Relaxed structures: Fm-3m SrS(100) on Pm-3m BaSnO3(100)

5 cells of SrS(100) on 5 of BaSnO3(100), with [03-1] along [012]; the film is strained by −3.2% and −3.2% in the plane and +1.2% along its normal. The learned potential PET-MAD placed the film on the substrate, for up to three pairs of terminations. DFT then relaxed up to 6 Å on each side of the interface, with the rest of the substrate held and the rest of the film rigid, and the same atoms of each slab alone.

The interface (25 Ba, 75 O, 30 S, 25 Sn and 30 Sr atoms), relaxed in r2SCAN+rVV10:
185
Lattice="4.1233 8.2465 0 -8.2465 4.1233 0 0 0 50.4" pbc="T T F"
O -2.065 2.06 6.878
O -6.188 6.183 6.878
O -2.065 6.183 6.878
O 2.059 6.183 6.878
O -2.065 10.307 6.878
Ba -8.245 4.122 7.002
Ba -4.122 4.122 7.002
Ba 0.001 4.122 7.002
Ba -4.122 8.245 7.002
Ba 0.001 8.245 7.002
Sn -2.063 2.059 8.917
O 0 2.06 8.938
O -6.184 4.122 8.939
O -2.061 4.122 8.939
Sn -6.186 6.183 8.917
O -4.123 6.183 8.938
Sn -2.063 6.183 8.917
O 0 6.183 8.938
Sn 2.061 6.183 8.917
O -6.184 8.245 8.939
O -2.061 8.245 8.939
O 2.062 8.245 8.939
O -4.123 10.307 8.938
Sn -2.063 10.306 8.917
O 0 10.307 8.938
O -2.063 2.062 10.988
Ba -4.126 4.12 11.017
Ba -0.003 4.12 11.017
O -6.186 6.185 10.988
O -2.063 6.185 10.988
O 2.061 6.185 10.988
Ba -4.126 8.244 11.017
Ba -0.002 8.244 11.017
Ba 4.121 8.244 11.017
O -2.063 10.309 10.988
O -4.123 2.062 13.051
Sn -2.062 2.062 13.051
O 0 2.062 13.051
O -6.185 4.123 13.051
O -2.062 4.123 13.051
O 2.062 4.123 13.051
Sn -6.185 6.185 13.051
O -4.123 6.185 13.051
Sn -2.062 6.185 13.051
O 0 6.185 13.051
Sn 2.062 6.185 13.051
O -2.062 8.247 13.051
O 2.062 8.246 13.051
O -4.123 10.308 13.051
Sn -2.062 10.308 13.051
Ba 0 0 15.113
O -2.062 2.062 15.113
Ba -4.123 4.123 15.113
Ba 0 4.123 15.113
O -6.185 6.185 15.113
O -2.062 6.185 15.113
O 2.062 6.185 15.113
Ba -4.123 8.246 15.113
Ba 0 8.246 15.113
O -2.062 10.308 15.113
O -4.123 2.062 17.174
Sn -2.062 2.062 17.174
O 0 2.062 17.174
O -6.185 4.123 17.174
O -2.062 4.123 17.174
O 2.062 4.123 17.174
Sn -6.185 6.185 17.174
O -4.123 6.185 17.174
Sn -2.062 6.185 17.174
O 0 6.185 17.174
Sn 2.062 6.185 17.174
O -2.062 8.247 17.174
O 2.062 8.246 17.174
O -4.123 10.308 17.174
Sn -2.062 10.308 17.174
Ba 0 0 19.236
O -2.062 2.062 19.236
Ba -4.123 4.123 19.236
Ba 0 4.123 19.236
O -6.185 6.185 19.236
O -2.062 6.185 19.236
O 2.062 6.185 19.236
Ba -4.123 8.246 19.236
Ba 0 8.246 19.236
O -2.062 10.308 19.236
O -4.129 2.078 21.287
Sn -2.059 2.073 21.287
O 0.019 2.077 21.327
O -6.202 4.143 21.323
O -2.061 4.122 21.268
Sn -6.185 6.184 21.314
O -4.143 6.169 21.321
Sn -2.064 6.173 21.282
O 0.006 6.17 21.282
Sn 2.072 6.183 21.283
O -6.17 8.227 21.324
O -2.077 8.241 21.285
O 2.078 8.253 21.285
O -4.124 10.307 21.269
Sn -2.074 10.312 21.286
O -2.003 2.083 23.325
O 2.083 6.129 23.315
O -2.122 6.155 23.311
Ba 0.002 8.25 23.273
O -2.088 10.373 23.321
Ba 0.021 0.045 23.429
Ba -4.167 4.14 23.424
Ba 0.042 4.099 23.422
Ba -4.144 8.205 23.417
O -6.183 6.183 23.564
O -2.058 4.128 25.237
O 0.048 6.31 25.245
O -1.946 8.194 25.224
O -0.053 10.182 25.249
O -4.127 10.309 25.236
Sn -2.139 2.104 25.34
Sn -1.987 6.151 25.315
Sn 2.097 6.258 25.322
O 1.934 8.296 25.263
Sn -2.103 10.227 25.334
O -0.093 2.111 25.692
O -6.229 4.026 25.694
O -4.023 6.137 25.687
Sn -6.18 6.185 25.668
O -6.134 8.343 25.686
Sr 0.033 8.244 27.373
S -3.568 2.806 28.197
S -0.476 5.446 28.225
S -6.151 6.195 28.227
S 2.839 7.744 28.228
S -2.768 8.776 28.191
Sr -0.738 2.52 28.279
Sr -6.606 3.362 28.279
Sr -3.314 5.734 28.276
Sr -5.698 9.032 28.276
Sr -3.665 2.839 31.237
Sr -0.384 5.42 31.241
Sr 2.869 7.832 31.242
Sr -2.797 8.675 31.236
S -0.759 2.488 31.26
S -6.566 3.335 31.255
S -3.295 5.773 31.25
S -5.728 9.046 31.255
Sr -6.151 6.192 31.377
S 0.034 8.254 31.364
Sr -0.789 2.481 34.31
S -3.675 2.893 34.31
Sr -6.562 3.305 34.31
S -0.377 5.367 34.31
Sr -3.263 5.779 34.31
S -6.149 6.192 34.31
S 2.922 7.841 34.31
Sr 0.035 8.253 34.31
S -2.851 8.665 34.31
Sr -5.737 9.078 34.31
S -0.789 2.481 37.358
Sr -3.675 2.893 37.358
S -6.562 3.305 37.358
Sr -0.377 5.367 37.358
S -3.263 5.779 37.358
Sr -6.149 6.192 37.358
Sr 2.922 7.841 37.358
S 0.035 8.253 37.358
Sr -2.851 8.665 37.358
S -5.737 9.078 37.358
Sr -0.784 2.482 40.409
S -3.67 2.896 40.39
Sr -6.557 3.307 40.409
S -0.372 5.37 40.39
Sr -3.258 5.781 40.409
S -6.144 6.195 40.39
S 2.927 7.844 40.39
Sr 0.04 8.255 40.409
S -2.846 8.669 40.39
Sr -5.732 9.079 40.409
S -0.782 2.482 43.43
Sr -3.669 2.893 43.386
S -6.555 3.307 43.43
Sr -0.37 5.367 43.386
S -3.256 5.781 43.43
Sr -6.143 6.192 43.386
Sr 2.928 7.841 43.386
S 0.042 8.255 43.43
Sr -2.844 8.666 43.386
S -5.73 9.08 43.43

The strained slab of Fm-3m SrS(100) alone (30 S and 30 Sr atoms), relaxed in r2SCAN+rVV10:
60
Lattice="4.1233 8.2465 0 -8.2465 4.1233 0 0 0 28.8" pbc="T T F"
Sr -0.791 2.481 6.85
S -3.677 2.894 6.805
Sr -6.564 3.306 6.85
S -0.379 5.368 6.805
Sr -3.265 5.78 6.85
S -6.151 6.193 6.805
S 2.92 7.842 6.805
Sr 0.033 8.254 6.85
S -2.853 8.667 6.805
Sr -5.739 9.078 6.85
S -0.795 2.483 9.844
Sr -3.681 2.894 9.825
S -6.568 3.308 9.844
Sr -0.382 5.368 9.825
S -3.269 5.782 9.844
Sr -6.155 6.193 9.825
Sr 2.917 7.842 9.825
S 0.03 8.256 9.844
Sr -2.856 8.667 9.825
S -5.743 9.081 9.844
Sr -0.797 2.482 12.875
S -3.683 2.894 12.875
Sr -6.569 3.307 12.875
S -0.384 5.368 12.875
Sr -3.271 5.78 12.875
S -6.157 6.193 12.875
S 2.914 7.842 12.875
Sr 0.028 8.255 12.875
S -2.858 8.667 12.875
Sr -5.745 9.079 12.875
S -0.797 2.482 15.923
Sr -3.683 2.894 15.923
S -6.569 3.307 15.923
Sr -0.384 5.368 15.923
S -3.271 5.78 15.923
Sr -6.157 6.193 15.923
Sr 2.914 7.842 15.923
S 0.028 8.255 15.923
Sr -2.858 8.667 15.923
S -5.745 9.079 15.923
Sr -0.792 2.483 18.974
S -3.678 2.898 18.955
Sr -6.565 3.308 18.974
S -0.379 5.372 18.955
Sr -3.266 5.782 18.974
S -6.152 6.196 18.955
S 2.919 7.846 18.955
Sr 0.033 8.256 18.974
S -2.853 8.67 18.955
Sr -5.74 9.081 18.974
S -0.79 2.484 21.995
Sr -3.677 2.895 21.951
S -6.563 3.308 21.995
Sr -0.378 5.369 21.951
S -3.264 5.782 21.995
Sr -6.151 6.193 21.951
Sr 2.921 7.843 21.951
S 0.035 8.256 21.995
Sr -2.852 8.667 21.951
S -5.738 9.081 21.995

The interface (25 Ba, 75 O, 30 S, 25 Sn and 30 Sr atoms), relaxed in r2SCAN+rVV10:
185
Lattice="4.1233 8.2465 0 -8.2465 4.1233 0 0 0 50.4" pbc="T T F"
Sn -2.063 2.06 6.828
O -0.001 2.059 6.81
O -6.182 4.122 6.809
O -2.059 4.122 6.809
Sn -6.187 6.184 6.828
O -4.124 6.182 6.81
Sn -2.063 6.184 6.828
O -0.001 6.182 6.81
Sn 2.06 6.184 6.828
O -6.182 8.245 6.809
O -2.059 8.245 6.809
O 2.064 8.245 6.809
O -4.124 10.306 6.81
Sn -2.063 10.307 6.828
O -0.001 10.306 6.81
Ba -4.125 4.12 8.801
Ba -0.002 4.12 8.801
Ba -4.125 8.243 8.801
Ba -0.002 8.243 8.801
Ba 4.122 8.243 8.801
O -2.062 2.061 8.854
O -6.185 6.184 8.854
O -2.062 6.184 8.854
O 2.062 6.184 8.854
O -2.062 10.307 8.854
O -4.123 2.061 10.91
Sn -2.061 2.06 10.916
O 0.001 2.061 10.91
O -6.183 4.122 10.911
O -2.059 4.122 10.911
Sn -6.184 6.183 10.916
O -4.123 6.184 10.91
Sn -2.061 6.183 10.916
O 0.001 6.184 10.91
Sn 2.062 6.183 10.916
O -6.183 8.245 10.911
O -2.059 8.245 10.911
O 2.064 8.245 10.911
O -4.122 10.308 10.91
Sn -2.061 10.306 10.916
Ba 0 0 12.971
O -2.062 2.062 12.971
Ba -4.123 4.123 12.971
Ba 0 4.123 12.971
O -6.185 6.185 12.971
O -2.062 6.185 12.971
O 2.062 6.185 12.971
Ba -4.123 8.246 12.971
Ba 0 8.246 12.971
O -2.062 10.308 12.971
O -4.123 2.062 15.032
Sn -2.062 2.062 15.032
O 0 2.062 15.032
O -6.185 4.123 15.032
O -2.062 4.123 15.032
O 2.062 4.123 15.032
Sn -6.185 6.185 15.032
O -4.123 6.185 15.032
Sn -2.062 6.185 15.032
O 0 6.185 15.032
Sn 2.062 6.185 15.032
O -2.062 8.247 15.032
O 2.062 8.246 15.032
O -4.123 10.308 15.032
Sn -2.062 10.308 15.032
Ba 0 0 17.094
O -2.062 2.062 17.094
Ba -4.123 4.123 17.094
Ba 0 4.123 17.094
O -6.185 6.185 17.094
O -2.062 6.185 17.094
O 2.062 6.185 17.094
Ba -4.123 8.246 17.094
Ba 0 8.246 17.094
O -2.062 10.308 17.094
O -4.123 2.062 19.156
Sn -2.062 2.062 19.156
O 0 2.062 19.156
O -6.185 4.123 19.156
O -2.062 4.123 19.156
O 2.062 4.123 19.156
Sn -6.185 6.185 19.156
O -4.123 6.185 19.156
Sn -2.062 6.185 19.156
O 0 6.185 19.156
Sn 2.062 6.185 19.156
O -2.062 8.247 19.156
O 2.062 8.246 19.156
O -4.123 10.308 19.156
Sn -2.062 10.308 19.156
Ba -0.004 0.009 21.188
O -2.065 2.103 21.234
Ba -4.118 4.123 21.197
Ba -0.006 4.124 21.197
O -2.057 6.142 21.232
O -6.187 6.184 21.213
O 2.017 6.189 21.198
Ba -4.12 8.238 21.187
Ba -0.001 8.246 21.189
O -2.016 10.31 21.198
O -4.125 10.31 23.107
O -6.179 4.136 23.216
O 2.053 4.108 23.214
O -2.031 8.249 23.212
O 2.034 8.249 23.229
Sn -2.068 2.048 23.332
O -4.122 2.095 23.301
O -0.022 2.077 23.305
Sn -6.182 6.185 23.284
O -4.1 6.168 23.294
Sn -2.056 6.205 23.331
O 0 6.153 23.292
Sn 2.082 6.179 23.257
Sn -2.085 10.311 23.257
O -2.061 4.125 23.428
Ba -8.192 4.144 25.188
Ba -4.146 4.069 25.202
Ba 0.004 4.168 25.202
Ba -4.177 8.234 25.19
Ba 0.012 8.238 25.159
O 2.16 6.138 25.265
O -6.174 6.179 25.308
O -2.176 10.351 25.265
O -2.124 1.925 25.436
O -1.991 6.349 25.424
Sr -2.404 1.401 28.108
Sr -1.673 7.018 28.15
S 0.438 0.903 28.446
S -2.035 4.207 28.395
S 1.221 6.702 28.386
S -1.169 9.984 28.383
S -4.515 7.528 28.456
Sr -4.094 10.396 28.507
Sr -4.96 4.641 28.646
Sr 0.883 3.801 28.658
S -2.441 1.349 31.436
Sr 1.239 6.739 31.415
S -1.634 7.081 31.426
Sr -1.187 9.944 31.412
Sr 0.399 0.911 31.494
S 0.865 3.809 31.515
Sr -2.039 4.213 31.458
S -4.941 4.627 31.51
Sr -4.476 7.521 31.501
S -4.098 10.4 31.457
S 0.436 0.918 34.502
Sr -2.45 1.331 34.502
Sr 0.848 3.805 34.502
S -2.038 4.217 34.502
Sr -4.924 4.629 34.502
S 1.261 6.691 34.502
Sr -1.626 7.103 34.502
S -4.512 7.516 34.502
S -1.213 9.99 34.502
Sr -4.1 10.402 34.502
Sr 0.436 0.918 37.55
S -2.45 1.331 37.55
S 0.848 3.805 37.55
Sr -2.038 4.217 37.55
S -4.924 4.629 37.55
Sr 1.261 6.691 37.55
S -1.626 7.103 37.55
Sr -4.512 7.516 37.55
Sr -1.213 9.99 37.55
S -4.1 10.402 37.55
S 0.441 0.922 40.582
Sr -2.446 1.332 40.601
Sr 0.853 3.806 40.601
S -2.033 4.221 40.582
Sr -4.92 4.631 40.601
S 1.266 6.695 40.582
Sr -1.621 7.105 40.601
S -4.507 7.519 40.582
S -1.208 9.993 40.582
Sr -4.095 10.404 40.601
Sr 0.443 0.919 43.578
S -2.443 1.333 43.622
S 0.855 3.807 43.622
Sr -2.031 4.218 43.578
S -4.917 4.631 43.622
Sr 1.267 6.691 43.578
S -1.619 7.105 43.622
Sr -4.505 7.516 43.578
Sr -1.207 9.99 43.578
S -4.093 10.404 43.622
